Relaxed surfaces of FeMoO4 (P-1)

Miller indices refer to the conventional cell with roughly a = 4.7 Å, b = 5.7 Å, c = 4.9 Å, alpha = 90.7°, beta = 90.3°, gamma = 87.7°. A slab's termination, or an adsorbate's site, needn't be the most stable one. Unless it was free, the lattice is the bulk crystal's, which may come from another functional.

A (1-10) slab with OH added as an adsorbate (12 Fe, 1 H, 12 Mo and 49 O atoms, net moment 1 μB), relaxed in r2SCAN+U with the first 24 atoms held:
74
Lattice="9.049 0 0 3.7538 8.397 0 0 0 24.4289" pbc="T T F"
O 9.836 7.757 5.089
O 2.111 2.163 5.619
O 4.214 4.47 5.596
O 7.723 6.003 5.835
Fe 5.985 5.223 6.226
Mo 2.901 3.57 6.399
Mo 8.83 7.312 6.372
Fe 0.804 1.159 6.68
O 10.598 4.613 6.733
O 4.047 0.301 6.803
O 6.458 3.373 6.896
O 3.89 7.73 6.939
O 9.849 7.008 7.889
O 8.589 2.138 8.025
O 3.535 2.95 7.953
O 5.831 6.27 8.009
Mo 6.834 2.845 8.508
Fe 3.723 0.94 8.63
Mo 4.126 7.062 8.576
O 1.609 0.75 8.663
O 5.918 1.346 8.725
O 8.031 4.807 8.724
Fe 10.063 5.129 8.668
O 3.181 5.572 8.689
O 5.787 4.006 9.518
O 10.529 3.33 9.644
O 7.804 7.444 9.591
O 12.188 8.246 9.564
Mo 6.936 5.921 9.714
Mo 9.595 1.842 9.788
Fe 10.082 7.964 9.754
Fe 3.73 3.815 9.872
O 7.924 2.551 10.346
O 5.203 6.721 10.292
O 3.815 1.797 10.525
O 10.236 6.02 10.546
O 0.969 1.15 11.401
O 7.301 5.347 11.391
O 5.885 0.405 11.532
O 3.303 4.63 11.639
Fe 4.756 7.522 12.055
Mo 4.185 1.1 12.162
Fe 7.481 3.415 12.178
Mo 10.578 5.43 12.211
O 9.705 3.862 12.263
O 6.997 8.023 12.265
O 5.385 3.149 12.414
O 11.733 7.356 12.353
O 7.961 1.643 13.191
Fe 0.948 2.091 13.242
O 3.042 2.228 13.179
O 9.471 6.515 13.155
Mo 4.344 4.31 13.345
O 5.293 5.807 13.318
Fe 7.455 6.211 13.34
Mo 6.953 0.153 13.356
O 5.253 0.838 13.8
O 1.122 0.144 13.926
O 2.61 5.139 13.863
O 7.787 4.304 14.139
O 10.092 2.868 14.881
O 11.039 7.918 14.942
O 4.358 3.652 15.009
O 6.968 7.011 15.11
Fe 2.824 2.479 15.422
Mo 5.499 7.874 15.495
Fe 11.502 6.097 15.672
Mo 8.509 4.095 15.819
O 9.906 5.154 16.227
O 4.253 6.823 16.205
O 2.264 0.849 16.477
O 8.367 2.359 16.613
O 7.298 4.712 16.819
H 7.663 2.326 17.271

A (1-10) slab with O added as an adsorbate (12 Fe, 12 Mo and 49 O atoms), relaxed in r2SCAN+U with the first 24 atoms held:
73
Lattice="9.049 0 0 3.7538 8.397 0 0 0 24.4289" pbc="T T F"
O 9.836 7.757 5.089
O 2.111 2.163 5.619
O 4.214 4.47 5.596
O 7.723 6.003 5.835
Fe 5.985 5.223 6.226
Mo 2.901 3.57 6.399
Mo 8.83 7.312 6.372
Fe 0.804 1.159 6.68
O 10.598 4.613 6.733
O 4.047 0.301 6.803
O 6.458 3.373 6.896
O 3.89 7.73 6.939
O 9.849 7.008 7.889
O 8.589 2.138 8.025
O 3.535 2.95 7.953
O 5.831 6.27 8.009
Mo 6.834 2.845 8.508
Fe 3.723 0.94 8.63
Mo 4.126 7.062 8.576
O 1.609 0.75 8.663
O 5.918 1.346 8.725
O 8.031 4.807 8.724
Fe 10.063 5.129 8.668
O 3.181 5.572 8.689
O 5.787 4.003 9.517
O 10.526 3.327 9.65
O 7.825 7.463 9.575
O 12.189 8.247 9.566
Mo 6.944 5.944 9.689
Mo 9.599 1.835 9.796
Fe 10.08 7.957 9.763
Fe 3.733 3.802 9.878
O 5.208 6.745 10.282
O 7.926 2.54 10.35
O 3.777 1.774 10.542
O 10.246 5.998 10.571
O 7.297 5.382 11.349
O 0.976 1.162 11.424
O 5.883 0.401 11.543
O 3.34 4.644 11.643
Fe 4.767 7.537 12.056
Mo 4.188 1.073 12.167
Fe 7.464 3.349 12.168
Mo 10.629 5.434 12.235
O 9.812 3.844 12.318
O 7.049 7.966 12.291
O 5.342 3.113 12.375
O 11.736 7.336 12.362
O 7.997 1.592 13.207
O 3.036 2.169 13.24
O 9.467 6.495 13.187
Fe 9.973 2.099 13.288
Mo 4.401 4.334 13.332
O 5.334 5.852 13.283
Mo 6.955 0.13 13.397
Fe 7.53 6.007 13.363
O 5.272 0.831 13.825
O 7.602 4.291 13.77
O 1.193 0.128 13.947
O 2.675 5.146 13.889
O 4.445 3.676 14.99
O 7.128 6.909 15.038
O 11.113 7.904 14.959
O 10.149 2.763 15.058
Fe 3.084 2.353 15.404
Mo 5.664 7.791 15.441
Fe 11.676 6.136 15.755
O 4.443 6.784 16.224
O 2.483 0.746 16.403
O 10.133 5.373 16.501
Mo 9.414 3.704 16.574
O 7.729 3.704 16.754
O 10.093 2.899 17.908

A (1-10) slab with O added as an adsorbate (12 Fe, 12 Mo and 49 O atoms, net moment 2 μB), relaxed in r2SCAN+U with the first 24 atoms held:
73
Lattice="9.049 0 0 3.7538 8.397 0 0 0 24.4289" pbc="T T F"
O 9.836 7.757 5.089
O 2.111 2.163 5.619
O 4.214 4.47 5.596
O 7.723 6.003 5.835
Fe 5.985 5.223 6.226
Mo 2.901 3.57 6.399
Mo 8.83 7.312 6.372
Fe 0.804 1.159 6.68
O 10.598 4.613 6.733
O 4.047 0.301 6.803
O 6.458 3.373 6.896
O 3.89 7.73 6.939
O 9.849 7.008 7.889
O 8.589 2.138 8.025
O 3.535 2.95 7.953
O 5.831 6.27 8.009
Mo 6.834 2.845 8.508
Fe 3.723 0.94 8.63
Mo 4.126 7.062 8.576
O 1.609 0.75 8.663
O 5.918 1.346 8.725
O 8.031 4.807 8.724
Fe 10.063 5.129 8.668
O 3.181 5.572 8.689
O 5.777 3.997 9.508
O 7.829 7.458 9.595
O 12.19 8.248 9.567
O 10.528 3.331 9.653
Mo 6.942 5.939 9.687
Mo 9.597 1.842 9.802
Fe 10.082 7.952 9.751
Fe 3.725 3.807 9.889
O 5.214 6.739 10.286
O 7.932 2.557 10.371
O 3.783 1.772 10.546
O 10.226 5.999 10.58
O 7.317 5.282 11.309
O 1.01 1.163 11.412
O 5.908 0.415 11.523
O 3.326 4.651 11.658
Fe 4.803 7.537 12.063
Mo 4.22 1.07 12.158
Fe 7.319 3.376 12.211
Mo 10.618 5.44 12.241
O 5.343 3.132 12.339
O 7.086 7.958 12.296
O 9.818 3.839 12.358
O 11.786 7.341 12.35
O 8.011 1.639 13.105
O 3.071 2.164 13.248
O 9.575 6.57 13.214
Fe 0.986 2.078 13.293
O 5.292 5.856 13.314
Fe 7.547 6.068 13.322
Mo 7.003 0.131 13.375
Mo 4.375 4.352 13.372
O 7.553 4.26 13.739
O 5.324 0.847 13.808
O 1.22 0.143 13.936
O 2.683 5.135 13.918
O 10.181 2.764 15.045
O 4.474 3.654 15.004
O 11.199 7.988 14.954
O 7.108 6.9 15.115
Fe 3.114 2.324 15.433
Mo 5.663 7.785 15.464
Fe 11.654 6.19 15.768
O 4.428 6.775 16.235
O 2.471 0.756 16.425
O 10.03 5.465 16.365
Mo 9.447 3.754 16.533
O 7.778 3.634 16.798
O 10.265 3.068 17.856

A (1-10) slab with O added as an adsorbate (12 Fe, 12 Mo and 49 O atoms), relaxed in r2SCAN+U with the first 24 atoms held:
73
Lattice="9.049 0 0 3.7538 8.397 0 0 0 24.4289" pbc="T T F"
O 9.836 7.757 5.089
O 2.111 2.163 5.619
O 4.214 4.47 5.596
O 7.723 6.003 5.835
Fe 5.985 5.223 6.226
Mo 2.901 3.57 6.399
Mo 8.83 7.312 6.372
Fe 0.804 1.159 6.68
O 10.598 4.613 6.733
O 4.047 0.301 6.803
O 6.458 3.373 6.896
O 3.89 7.73 6.939
O 9.849 7.008 7.889
O 8.589 2.138 8.025
O 3.535 2.95 7.953
O 5.831 6.27 8.009
Mo 6.834 2.845 8.508
Fe 3.723 0.94 8.63
Mo 4.126 7.062 8.576
O 1.609 0.75 8.663
O 5.918 1.346 8.725
O 8.031 4.807 8.724
Fe 10.063 5.129 8.668
O 3.181 5.572 8.689
O 5.788 4.003 9.522
O 7.821 7.469 9.573
O 12.186 8.244 9.568
O 10.531 3.33 9.658
Mo 6.946 5.945 9.687
Mo 9.603 1.832 9.809
Fe 10.077 7.97 9.75
Fe 3.727 3.801 9.879
O 7.928 2.536 10.345
O 5.204 6.74 10.285
O 3.795 1.772 10.553
O 10.239 6.021 10.553
O 7.306 5.402 11.349
O 0.976 1.152 11.422
O 5.89 0.378 11.563
O 3.339 4.63 11.675
Fe 7.473 3.367 12.146
Fe 4.789 7.531 12.061
Mo 4.167 1.063 12.182
Mo 10.628 5.452 12.203
O 9.819 3.906 12.302
O 7.021 7.961 12.304
O 5.385 3.112 12.362
O 11.749 7.337 12.373
O 7.928 1.57 13.21
O 3.118 2.2 13.243
O 9.475 6.493 13.205
Fe 9.981 2.1 13.333
Mo 4.425 4.279 13.328
O 5.335 5.806 13.282
Mo 6.932 0.131 13.36
Fe 7.545 5.984 13.372
O 5.25 0.808 13.837
O 7.628 4.275 13.776
O 2.688 5.175 13.949
O 1.202 0.049 14
O 4.481 3.636 14.993
O 11.096 7.896 14.987
O 7.096 6.833 15.076
O 10.233 2.784 15.173
Fe 3.137 2.275 15.409
Mo 5.64 7.722 15.477
Fe 11.664 6.197 15.564
O 4.351 6.701 16.221
O 2.476 0.675 16.429
O 10.35 5.443 16.56
Mo 9.61 3.739 16.673
O 7.931 3.755 16.881
O 10.318 2.968 18.006

A (1-10) slab with O added as an adsorbate (12 Fe, 12 Mo and 49 O atoms, net moment 2 μB), relaxed in r2SCAN+U with the first 24 atoms held:
73
Lattice="9.049 0 0 3.7538 8.397 0 0 0 24.4289" pbc="T T F"
O 9.836 7.757 5.089
O 2.111 2.163 5.619
O 4.214 4.47 5.596
O 7.723 6.003 5.835
Fe 5.985 5.223 6.226
Mo 2.901 3.57 6.399
Mo 8.83 7.312 6.372
Fe 0.804 1.159 6.68
O 10.598 4.613 6.733
O 4.047 0.301 6.803
O 6.458 3.373 6.896
O 3.89 7.73 6.939
O 9.849 7.008 7.889
O 8.589 2.138 8.025
O 3.535 2.95 7.953
O 5.831 6.27 8.009
Mo 6.834 2.845 8.508
Fe 3.723 0.94 8.63
Mo 4.126 7.062 8.576
O 1.609 0.75 8.663
O 5.918 1.346 8.725
O 8.031 4.807 8.724
Fe 10.063 5.129 8.668
O 3.181 5.572 8.689
O 5.774 3.998 9.506
O 7.826 7.46 9.596
O 12.19 8.246 9.567
O 10.532 3.334 9.658
Mo 6.941 5.939 9.688
Fe 10.078 7.964 9.742
Mo 9.602 1.838 9.811
Fe 3.721 3.8 9.882
O 5.211 6.731 10.293
O 7.934 2.555 10.369
O 3.793 1.768 10.547
O 10.234 6.024 10.562
O 7.329 5.287 11.308
O 1 1.157 11.414
O 5.901 0.387 11.545
O 3.322 4.613 11.682
Fe 4.816 7.544 12.073
Mo 4.189 1.064 12.17
Fe 7.411 3.391 12.215
Mo 10.608 5.453 12.215
O 5.419 3.116 12.326
O 9.778 3.906 12.315
O 7.053 7.95 12.308
O 11.785 7.353 12.352
O 7.92 1.62 13.117
O 3.153 2.202 13.242
O 9.559 6.552 13.219
Mo 6.964 0.128 13.341
Fe 0.949 2.095 13.332
Mo 4.415 4.283 13.33
O 5.288 5.809 13.279
Fe 7.524 6.07 13.336
O 5.289 0.808 13.821
O 7.557 4.267 13.753
O 2.692 5.173 13.945
O 1.234 0.059 13.999
O 4.485 3.646 14.992
O 11.165 7.944 14.968
O 10.234 2.808 15.157
O 7.082 6.845 15.156
Fe 3.142 2.276 15.418
Mo 5.649 7.742 15.511
Fe 11.686 6.221 15.561
O 4.351 6.709 16.242
O 2.481 0.718 16.449
O 10.376 5.468 16.562
Mo 9.616 3.767 16.659
O 7.938 3.79 16.861
O 10.311 2.99 17.997

A (1-10) slab with O added as an adsorbate (12 Fe, 12 Mo and 49 O atoms), relaxed in r2SCAN+U with the first 24 atoms held:
73
Lattice="9.049 0 0 3.7538 8.397 0 0 0 24.4289" pbc="T T F"
O 9.836 7.757 5.089
O 2.111 2.163 5.619
O 4.214 4.47 5.596
O 7.723 6.003 5.835
Fe 5.985 5.223 6.226
Mo 2.901 3.57 6.399
Mo 8.83 7.312 6.372
Fe 0.804 1.159 6.68
O 10.598 4.613 6.733
O 4.047 0.301 6.803
O 6.458 3.373 6.896
O 3.89 7.73 6.939
O 9.849 7.008 7.889
O 8.589 2.138 8.025
O 3.535 2.95 7.953
O 5.831 6.27 8.009
Mo 6.834 2.845 8.508
Fe 3.723 0.94 8.63
Mo 4.126 7.062 8.576
O 1.609 0.75 8.663
O 5.918 1.346 8.725
O 8.031 4.807 8.724
Fe 10.063 5.129 8.668
O 3.181 5.572 8.689
O 5.78 4.003 9.506
O 10.528 3.33 9.649
O 7.82 7.449 9.585
O 12.187 8.247 9.56
Mo 6.935 5.937 9.679
Mo 9.605 1.835 9.803
Fe 10.085 7.966 9.758
Fe 3.726 3.791 9.883
O 5.213 6.74 10.286
O 7.924 2.569 10.369
O 3.774 1.763 10.535
O 10.245 6.016 10.548
O 7.298 5.305 11.338
O 0.982 1.152 11.404
O 5.88 0.407 11.525
O 3.351 4.641 11.635
Fe 4.797 7.542 12.081
Mo 4.186 1.064 12.163
Fe 7.33 3.34 12.166
Mo 10.648 5.443 12.203
O 5.393 3.134 12.323
O 9.827 3.904 12.287
O 7.057 7.933 12.301
O 11.757 7.348 12.352
O 7.901 1.649 13.108
O 3.15 2.207 13.224
O 9.494 6.518 13.192
Fe 9.979 2.101 13.323
O 5.353 5.819 13.274
Fe 7.57 6.056 13.336
Mo 6.96 0.129 13.378
Mo 4.382 4.331 13.359
O 7.629 4.297 13.681
O 5.271 0.804 13.82
O 2.714 5.145 13.9
O 1.212 0.065 13.982
O 11.176 7.961 14.947
O 4.518 3.639 14.983
O 7.142 6.833 15.042
O 10.251 2.776 15.131
Fe 3.128 2.305 15.413
Mo 5.69 7.748 15.463
Fe 11.671 6.188 15.78
O 4.46 6.752 16.253
O 2.538 0.694 16.423
O 10.1 5.443 16.455
Mo 9.514 3.724 16.612
O 7.828 3.61 16.768
O 10.261 3.021 17.969

A (1-10) slab with O added as an adsorbate (12 Fe, 12 Mo and 49 O atoms), relaxed in r2SCAN+U with the first 24 atoms held:
73
Lattice="9.049 0 0 3.7538 8.397 0 0 0 24.4289" pbc="T T F"
O 9.836 7.757 5.089
O 2.111 2.163 5.619
O 4.214 4.47 5.596
O 7.723 6.003 5.835
Fe 5.985 5.223 6.226
Mo 2.901 3.57 6.399
Mo 8.83 7.312 6.372
Fe 0.804 1.159 6.68
O 10.598 4.613 6.733
O 4.047 0.301 6.803
O 6.458 3.373 6.896
O 3.89 7.73 6.939
O 9.849 7.008 7.889
O 8.589 2.138 8.025
O 3.535 2.95 7.953
O 5.831 6.27 8.009
Mo 6.834 2.845 8.508
Fe 3.723 0.94 8.63
Mo 4.126 7.062 8.576
O 1.609 0.75 8.663
O 5.918 1.346 8.725
O 8.031 4.807 8.724
Fe 10.063 5.129 8.668
O 3.181 5.572 8.689
O 5.781 4.005 9.509
O 10.529 3.33 9.649
O 7.817 7.441 9.585
O 12.188 8.246 9.562
Mo 6.932 5.932 9.681
Mo 9.604 1.836 9.805
Fe 10.082 7.969 9.757
Fe 3.727 3.785 9.881
O 5.209 6.735 10.288
O 7.926 2.572 10.369
O 3.797 1.748 10.517
O 10.238 6.018 10.552
O 0.983 1.149 11.405
O 7.292 5.319 11.352
O 5.887 0.4 11.522
O 3.323 4.629 11.638
Fe 4.785 7.531 12.072
Mo 4.161 1.066 12.17
Fe 7.362 3.37 12.179
Mo 10.623 5.432 12.204
O 5.413 3.153 12.33
O 9.769 3.9 12.275
O 7.033 7.932 12.311
O 11.75 7.347 12.357
O 7.917 1.671 13.097
O 3.144 2.252 13.134
O 9.475 6.51 13.189
Mo 6.958 0.163 13.334
Fe 0.989 2.107 13.326
O 5.292 5.792 13.292
Fe 7.554 6.069 13.341
Mo 4.348 4.286 13.359
O 7.597 4.316 13.716
O 5.261 0.822 13.798
O 2.667 5.127 13.901
O 1.201 0.084 13.981
O 11.137 8.012 14.929
O 4.476 3.611 15
O 7.103 6.849 15.044
O 10.191 2.797 15.145
Mo 5.65 7.762 15.462
Fe 11.632 6.239 15.692
Fe 3.197 2.453 15.921
O 4.408 6.756 16.229
O 9.986 5.529 16.365
O 2.486 0.672 16.471
Mo 9.893 3.766 16.687
O 2.342 3.338 17.548
O 8.493 3.353 17.542

A (1-10) slab with O added as an adsorbate (12 Fe, 12 Mo and 49 O atoms), relaxed in r2SCAN+U with the first 24 atoms held:
73
Lattice="9.049 0 0 3.7538 8.397 0 0 0 24.4289" pbc="T T F"
O 9.836 7.757 5.089
O 2.111 2.163 5.619
O 4.214 4.47 5.596
O 7.723 6.003 5.835
Fe 5.985 5.223 6.226
Mo 2.901 3.57 6.399
Mo 8.83 7.312 6.372
Fe 0.804 1.159 6.68
O 10.598 4.613 6.733
O 4.047 0.301 6.803
O 6.458 3.373 6.896
O 3.89 7.73 6.939
O 9.849 7.008 7.889
O 8.589 2.138 8.025
O 3.535 2.95 7.953
O 5.831 6.27 8.009
Mo 6.834 2.845 8.508
Fe 3.723 0.94 8.63
Mo 4.126 7.062 8.576
O 1.609 0.75 8.663
O 5.918 1.346 8.725
O 8.031 4.807 8.724
Fe 10.063 5.129 8.668
O 3.181 5.572 8.689
O 5.787 4.003 9.52
O 7.824 7.469 9.574
O 12.187 8.244 9.569
O 10.529 3.33 9.659
Mo 6.946 5.947 9.685
Mo 9.604 1.831 9.811
Fe 10.078 7.97 9.754
Fe 3.728 3.8 9.879
O 7.925 2.531 10.344
O 5.206 6.744 10.284
O 3.792 1.769 10.551
O 10.238 6.019 10.556
O 7.308 5.397 11.344
O 0.972 1.158 11.427
O 5.893 0.383 11.57
O 3.338 4.63 11.67
Fe 7.471 3.354 12.138
Fe 4.787 7.54 12.06
Mo 4.172 1.065 12.18
Mo 10.625 5.451 12.207
O 9.815 3.903 12.309
O 7.027 7.963 12.305
O 5.383 3.11 12.354
O 11.747 7.343 12.375
O 7.928 1.566 13.234
O 3.123 2.203 13.243
O 9.471 6.489 13.204
Mo 4.431 4.286 13.317
O 5.331 5.819 13.265
Mo 6.932 0.125 13.377
Fe 9.98 2.111 13.359
Fe 7.536 5.979 13.355
O 5.251 0.809 13.845
O 7.604 4.27 13.764
O 2.694 5.176 13.943
O 1.214 0.062 14.007
O 4.494 3.657 14.987
O 11.091 7.865 14.994
O 7.113 6.839 15.06
O 10.255 2.793 15.195
Fe 3.176 2.273 15.395
Mo 5.672 7.738 15.478
Fe 11.715 6.182 15.577
O 4.391 6.719 16.23
O 2.53 0.688 16.423
Mo 9.631 3.735 16.705
O 10.534 5.367 16.679
O 7.952 3.912 16.801
O 10.156 2.868 18.061

A (1-10) slab (12 Fe, 12 Mo and 48 O atoms, net moment 2 μB), relaxed in r2SCAN+U with the first 24 atoms held:
72
Lattice="9.049 0 0 3.7538 8.397 0 0 0 24.4289" pbc="T T F"
O 9.836 7.757 5.089
O 2.111 2.163 5.619
O 4.214 4.47 5.596
O 7.723 6.003 5.835
Fe 5.985 5.223 6.226
Mo 2.901 3.57 6.399
Mo 8.83 7.312 6.372
Fe 0.804 1.159 6.68
O 10.598 4.613 6.733
O 4.047 0.301 6.803
O 6.458 3.373 6.896
O 3.89 7.73 6.939
O 9.849 7.008 7.889
O 8.589 2.138 8.025
O 3.535 2.95 7.953
O 5.831 6.27 8.009
Mo 6.834 2.845 8.508
Fe 3.723 0.94 8.63
Mo 4.126 7.062 8.576
O 1.609 0.75 8.663
O 5.918 1.346 8.725
O 8.031 4.807 8.724
Fe 10.063 5.129 8.668
O 3.181 5.572 8.689
O 5.79 4.007 9.523
O 10.529 3.332 9.647
O 7.802 7.446 9.583
O 12.183 8.242 9.56
Mo 6.933 5.927 9.698
Mo 9.595 1.84 9.793
Fe 10.084 7.977 9.764
Fe 3.726 3.798 9.873
O 7.924 2.547 10.343
O 5.204 6.724 10.29
O 3.787 1.777 10.542
O 10.25 6.034 10.534
O 0.966 1.118 11.387
O 7.308 5.377 11.393
O 5.865 0.407 11.54
O 3.333 4.639 11.632
Fe 4.747 7.509 12.06
Mo 4.179 1.085 12.18
Fe 7.472 3.388 12.172
O 9.761 3.925 12.245
Mo 10.626 5.45 12.194
O 7.026 7.956 12.319
O 5.379 3.125 12.399
O 11.728 7.347 12.372
O 7.884 1.624 13.202
Fe 0.921 2.052 13.216
O 3.095 2.223 13.209
O 9.444 6.518 13.178
Mo 4.368 4.3 13.342
O 5.35 5.792 13.291
Fe 7.51 6.157 13.298
Mo 6.931 0.138 13.398
O 5.228 0.811 13.83
O 7.764 4.388 13.933
O 2.645 5.127 13.878
O 1.159 0.041 13.964
O 10.031 2.813 14.988
O 4.402 3.654 15.008
O 11.096 7.94 14.979
O 7.086 6.883 15.067
Fe 2.888 2.443 15.364
Mo 5.603 7.788 15.471
Mo 8.773 4.116 15.661
Fe 11.594 6.134 15.703
O 4.374 6.775 16.245
O 9.955 5.355 16.275
O 2.37 0.788 16.409
O 7.744 3.366 16.761

A (1-10) slab with O2H added as an adsorbate (12 Fe, 1 H, 12 Mo and 50 O atoms, net moment 1 μB), relaxed in r2SCAN+U with the first 24 atoms held:
75
Lattice="9.049 0 0 3.7538 8.397 0 0 0 24.4289" pbc="T T F"
O 9.836 7.757 5.089
O 2.111 2.163 5.619
O 4.214 4.47 5.596
O 7.723 6.003 5.835
Fe 5.985 5.223 6.226
Mo 2.901 3.57 6.399
Mo 8.83 7.312 6.372
Fe 0.804 1.159 6.68
O 10.598 4.613 6.733
O 4.047 0.301 6.803
O 6.458 3.373 6.896
O 3.89 7.73 6.939
O 9.849 7.008 7.889
O 8.589 2.138 8.025
O 3.535 2.95 7.953
O 5.831 6.27 8.009
Mo 6.834 2.845 8.508
Fe 3.723 0.94 8.63
Mo 4.126 7.062 8.576
O 1.609 0.75 8.663
O 5.918 1.346 8.725
O 8.031 4.807 8.724
Fe 10.063 5.129 8.668
O 3.181 5.572 8.689
O 5.785 4.005 9.514
O 7.817 7.457 9.601
O 12.187 8.243 9.572
O 10.526 3.334 9.654
Mo 6.947 5.926 9.716
Fe 10.078 7.969 9.743
Mo 9.593 1.841 9.806
Fe 3.72 3.821 9.868
O 5.211 6.717 10.293
O 7.933 2.547 10.358
O 3.783 1.793 10.539
O 10.248 6.035 10.542
O 0.995 1.137 11.404
O 7.353 5.333 11.358
O 5.889 0.414 11.576
O 3.311 4.623 11.655
Mo 4.201 1.082 12.142
Fe 4.806 7.518 12.06
Fe 7.542 3.427 12.245
Mo 10.617 5.453 12.194
O 9.764 3.92 12.302
O 7.047 7.974 12.306
O 5.414 3.118 12.351
O 11.783 7.363 12.375
O 9.544 6.586 13.14
O 7.884 1.601 13.193
O 3.149 2.202 13.245
O 5.331 5.766 13.236
Fe 1.02 2.028 13.267
Mo 4.412 4.27 13.327
Fe 7.504 6.159 13.34
Mo 6.964 0.111 13.38
O 5.219 0.824 13.903
O 2.683 5.145 13.945
O 4.931 8.393 13.967
O 7.81 4.349 14.089
O 9.783 2.695 15.033
O 4.615 3.605 14.966
O 11.127 7.929 14.995
O 6.846 6.747 15.216
Fe 3.835 1.826 15.257
Mo 5.498 7.775 15.544
Fe 11.44 6.093 15.606
Mo 8.846 4.077 15.706
O 9.601 5.77 15.746
O 2.546 0.784 16.312
O 4.156 6.831 16.304
O 7.663 3.657 16.838
O 2.429 4.443 16.935
O 10.179 3.927 17.338
H 2.875 4.531 17.789

A (1-10) slab with O2H added as an adsorbate (12 Fe, 1 H, 12 Mo and 50 O atoms, net moment 1 μB), relaxed in r2SCAN+U with the first 24 atoms held:
75
Lattice="9.049 0 0 3.7538 8.397 0 0 0 24.4289" pbc="T T F"
O 9.836 7.757 5.089
O 2.111 2.163 5.619
O 4.214 4.47 5.596
O 7.723 6.003 5.835
Fe 5.985 5.223 6.226
Mo 2.901 3.57 6.399
Mo 8.83 7.312 6.372
Fe 0.804 1.159 6.68
O 10.598 4.613 6.733
O 4.047 0.301 6.803
O 6.458 3.373 6.896
O 3.89 7.73 6.939
O 9.849 7.008 7.889
O 8.589 2.138 8.025
O 3.535 2.95 7.953
O 5.831 6.27 8.009
Mo 6.834 2.845 8.508
Fe 3.723 0.94 8.63
Mo 4.126 7.062 8.576
O 1.609 0.75 8.663
O 5.918 1.346 8.725
O 8.031 4.807 8.724
Fe 10.063 5.129 8.668
O 3.181 5.572 8.689
O 5.779 4.008 9.498
O 10.524 3.336 9.642
O 7.813 7.435 9.608
O 12.188 8.245 9.569
Mo 6.936 5.912 9.715
Fe 10.084 7.962 9.746
Mo 9.591 1.847 9.8
Fe 3.721 3.819 9.859
O 5.214 6.714 10.292
O 7.931 2.568 10.379
O 3.777 1.801 10.524
O 10.258 6.034 10.545
O 1.004 1.139 11.39
O 7.334 5.263 11.359
O 5.871 0.419 11.541
O 3.308 4.62 11.618
Mo 4.206 1.082 12.123
Fe 4.804 7.531 12.063
Mo 10.622 5.437 12.203
O 5.475 3.175 12.332
Fe 7.463 3.421 12.304
O 9.71 3.922 12.263
O 7.048 7.976 12.288
O 11.789 7.364 12.38
O 7.856 1.648 13.084
O 9.558 6.607 13.134
Fe 1.015 2.041 13.233
O 3.174 2.23 13.224
O 5.313 5.801 13.234
Mo 4.376 4.319 13.341
Fe 7.518 6.185 13.346
Mo 6.968 0.105 13.385
O 1.188 0.027 13.949
O 5.224 0.837 13.876
O 2.679 5.098 13.89
O 7.743 4.327 13.972
O 9.699 2.679 14.969
O 4.649 3.634 14.955
O 11.145 8.019 14.984
O 6.874 6.777 15.196
Fe 3.834 1.875 15.25
Mo 5.53 7.818 15.531
Mo 8.834 4.066 15.74
O 9.561 5.713 15.722
Fe 11.48 6.104 15.757
O 2.576 0.829 16.306
O 4.228 6.902 16.336
O 7.527 3.744 16.77
O 2.367 4.097 16.873
O 10.063 3.769 17.32
H 2.832 4.062 17.721

A (1-10) slab with O2H added as an adsorbate (12 Fe, 1 H, 12 Mo and 50 O atoms, net moment 1 μB), relaxed in r2SCAN+U with the first 24 atoms held:
75
Lattice="9.049 0 0 3.7538 8.397 0 0 0 24.4289" pbc="T T F"
O 9.836 7.757 5.089
O 2.111 2.163 5.619
O 4.214 4.47 5.596
O 7.723 6.003 5.835
Fe 5.985 5.223 6.226
Mo 2.901 3.57 6.399
Mo 8.83 7.312 6.372
Fe 0.804 1.159 6.68
O 10.598 4.613 6.733
O 4.047 0.301 6.803
O 6.458 3.373 6.896
O 3.89 7.73 6.939
O 9.849 7.008 7.889
O 8.589 2.138 8.025
O 3.535 2.95 7.953
O 5.831 6.27 8.009
Mo 6.834 2.845 8.508
Fe 3.723 0.94 8.63
Mo 4.126 7.062 8.576
O 1.609 0.75 8.663
O 5.918 1.346 8.725
O 8.031 4.807 8.724
Fe 10.063 5.129 8.668
O 3.181 5.572 8.689
O 5.792 4.011 9.519
O 10.521 3.334 9.643
O 7.811 7.447 9.589
O 12.185 8.242 9.57
Mo 6.941 5.923 9.712
Mo 9.592 1.84 9.802
Fe 10.085 7.968 9.76
Fe 3.724 3.816 9.854
O 5.211 6.721 10.289
O 7.926 2.547 10.352
O 3.755 1.786 10.517
O 10.265 6.031 10.539
O 0.984 1.131 11.398
O 7.332 5.369 11.395
O 5.863 0.418 11.571
O 3.332 4.631 11.611
Mo 4.192 1.091 12.119
Fe 4.791 7.511 12.065
Fe 7.498 3.385 12.233
Mo 10.656 5.424 12.189
O 9.773 3.912 12.266
O 7.053 7.968 12.306
O 5.379 3.105 12.356
O 11.762 7.338 12.394
O 9.486 6.546 13.135
O 7.857 1.583 13.184
O 3.148 2.199 13.235
O 5.377 5.781 13.233
Fe 1.009 2.04 13.25
Mo 4.401 4.296 13.346
Fe 7.564 6.106 13.347
Mo 6.96 0.084 13.424
O 5.192 0.793 13.925
O 2.7 5.1 13.883
O 1.161 0.035 13.953
O 7.81 4.386 13.999
O 9.734 2.691 14.994
O 4.602 3.629 14.974
O 6.999 6.86 15.038
O 11.138 7.963 15.016
Fe 3.951 1.768 15.186
Mo 5.58 7.815 15.484
Mo 8.876 4.067 15.785
O 9.601 5.713 15.77
Fe 11.53 6.066 15.756
O 2.59 0.78 16.322
O 4.325 6.851 16.296
O 7.533 3.752 16.771
O 2.377 4.108 16.952
O 10.074 3.767 17.38
H 2.833 4.113 17.806
